Relaxed crystal structures

InAlP2Se8 (P222), relaxed in optB86b-vdW:
{"group": "P222", "cell": {"a": 6.059, "b": 6.46, "c": 9}, "sites": [["In", "1a", 0, 0, 0], ["Al", "1g", 0, 0.5, 0.5], ["P", "1c", 0, 0.5, 0], ["P", "1h", 0.5, 0.5, 0.5], ["Se", "4u", 0.2229, 0.2898, 0.1345], ["Se", "4u", 0.2695, 0.2878, 0.6249]]}

InAlAs2 (R3m), relaxed in optB86b-vdW:
{"group": "R3m", "cell": {"a": 4.175, "c": 20.495}, "sites": [["In", "3a", 0, 0, 0], ["As", "3a", 0, 0, 0.1294], ["Al", "3a", 0, 0, 0.4988], ["As", "3a", 0, 0, 0.6186]]}

Bi2InAlSe6 (P3m1), relaxed in optB86b-vdW:
{"group": "P3m1", "cell": {"a": 4.048, "c": 19.346}, "sites": [["Se", "1a", 0, 0, 0], ["Bi", "1b", "1/3", "2/3", 0.0846], ["Se", "1c", "2/3", "1/3", 0.1828], ["Al", "1c", "2/3", "1/3", 0.3028], ["Se", "1a", 0, 0, 0.3544], ["Se", "1b", "1/3", "2/3", 0.5069], ["Bi", "1c", "2/3", "1/3", 0.5911], ["Se", "1a", 0, 0, 0.6938], ["In", "1b", "1/3", "2/3", 0.7877], ["Se", "1c", "2/3", "1/3", 0.8562]]}

Bi2InAlSe5 (R3m), relaxed in optB86b-vdW:
{"group": "R3m", "cell": {"a": 4.11, "c": 51.773}, "sites": [["Se", "3a", 0, 0, 0], ["Bi", "3a", 0, 0, 0.3643], ["Se", "3a", 0, 0, 0.7351], ["In", "3a", 0, 0, 0.1027], ["Se", "3a", 0, 0, 0.4815], ["Bi", "3a", 0, 0, 0.847], ["Se", "3a", 0, 0, 0.2156], ["Al", "3a", 0, 0, 0.2611], ["Se", "3a", 0, 0, 0.6126]]}

Bi2InAlSe6 (R3m), relaxed in optB86b-vdW:
{"group": "R3m", "cell": {"a": 3.977, "c": 57.209}, "sites": [["Se", "3a", 0, 0, 0], ["Bi", "3a", 0, 0, 0.6955], ["Se", "3a", 0, 0, 0.3989], ["Al", "3a", 0, 0, 0.0932], ["Se", "3a", 0, 0, 0.7803], ["Se", "3a", 0, 0, 0.4972], ["Bi", "3a", 0, 0, 0.1927], ["Se", "3a", 0, 0, 0.8955], ["In", "3a", 0, 0, 0.5934], ["Se", "3a", 0, 0, 0.2842]]}

PbInAlSe3 (P3m1), relaxed in optB86b-vdW:
{"group": "P3m1", "cell": {"a": 3.926, "c": 11.42}, "sites": [["Al", "1a", 0, 0, 0], ["Se", "1b", "1/3", "2/3", 0.1221], ["Pb", "1c", "2/3", "1/3", 0.3293], ["Se", "1a", 0, 0, 0.4867], ["In", "1b", "1/3", "2/3", 0.6718], ["Se", "1c", "2/3", "1/3", 0.8822]]}

In2Al2BiAs3 (P3m1), relaxed in optB86b-vdW:
{"group": "P3m1", "cell": {"a": 4.24, "c": 14.338}, "sites": [["In", "1b", "1/3", "2/3", 0], ["Bi", "1b", "1/3", "2/3", 0.2039], ["In", "1c", "2/3", "1/3", 0.3016], ["As", "1c", "2/3", "1/3", 0.4862], ["Al", "1b", "1/3", "2/3", 0.5369], ["As", "1b", "1/3", "2/3", 0.7102], ["Al", "1c", "2/3", "1/3", 0.7611], ["As", "1c", "2/3", "1/3", 0.9339]]}

Bi2InAlS5 (P3m1), relaxed in optB86b-vdW:
{"group": "P3m1", "cell": {"a": 3.832, "c": 17.136}, "sites": [["S", "1a", 0, 0, 0], ["Bi", "1b", "1/3", "2/3", 0.0901], ["S", "1c", "2/3", "1/3", 0.2049], ["In", "1a", 0, 0, 0.3062], ["S", "1b", "1/3", "2/3", 0.4752], ["Bi", "1c", "2/3", "1/3", 0.5666], ["S", "1a", 0, 0, 0.6819], ["Al", "1b", "1/3", "2/3", 0.7722], ["S", "1c", "2/3", "1/3", 0.8305]]}

Bi2InAlSe5 (P3m1), relaxed in optB86b-vdW:
{"group": "P3m1", "cell": {"a": 4.017, "c": 17.211}, "sites": [["Se", "1a", 0, 0, 0], ["Bi", "1b", "1/3", "2/3", 0.0944], ["Se", "1c", "2/3", "1/3", 0.2131], ["In", "1a", 0, 0, 0.3146], ["Se", "1b", "1/3", "2/3", 0.4571], ["Bi", "1c", "2/3", "1/3", 0.5546], ["Se", "1a", 0, 0, 0.6731], ["Al", "1b", "1/3", "2/3", 0.7667], ["Se", "1c", "2/3", "1/3", 0.8326]]}

Bi2InAlSe6 (Pm), relaxed in optB86b-vdW:
{"group": "Pm", "cell": {"a": 7.026, "b": 3.959, "c": 9.784, "beta": 104.72}, "sites": [["Se", "1a", 0, 0, 0], ["Se", "1b", 0.5591, 0.5, -0.015], ["Bi", "1a", 0.409, 0, 0.1337], ["Al", "1b", 0.9153, 0.5, 0.143], ["Se", "1a", 0.8322, 0, 0.3134], ["Se", "1b", 0.2661, 0.5, 0.3316], ["In", "1a", 0.2042, 0, 0.5283], ["Bi", "1b", 0.7087, 0.5, 0.5251], ["Se", "1a", 0.5868, 0, 0.6872], ["Se", "1b", 0.0971, 0.5, 0.6845]]}

Bi2InAlSe6 (Cm), relaxed in optB86b-vdW:
{"group": "Cm", "cell": {"a": 17.594, "b": 4.139, "c": 8.025, "beta": 101.43}, "sites": [["Al", "2a", 0.0905, 0, 0.7946], ["In", "2a", 0.9101, 0, 0.1676], ["Bi", "2a", 0.6508, 0, 0.2833], ["Bi", "2a", 0.3407, 0, 0.6626], ["Se", "2a", 0.1847, 0, 0.0597], ["Se", "2a", 0.8085, 0, 0.8903], ["Se", "2a", 0.1659, 0, 0.5704], ["Se", "2a", 0.8166, 0, 0.3959], ["Se", "2a", 0.4859, 0, 0.3113], ["Se", "2a", 0.514, 0, 0.8079]]}

Bi2InAlSe6 (R3m), relaxed in r2SCAN+rVV10:
{"group": "R3m", "cell": {"a": 3.957, "c": 57.727}, "sites": [["Se", "3a", 0, 0, 0.0005], ["Bi", "3a", 0, 0, 0.6953], ["Se", "3a", 0, 0, 0.3983], ["Al", "3a", 0, 0, 0.0924], ["Se", "3a", 0, 0, 0.7789], ["Se", "3a", 0, 0, 0.4977], ["Bi", "3a", 0, 0, 0.1927], ["Se", "3a", 0, 0, 0.895], ["In", "3a", 0, 0, 0.5924], ["Se", "3a", 0, 0, 0.2826]]}
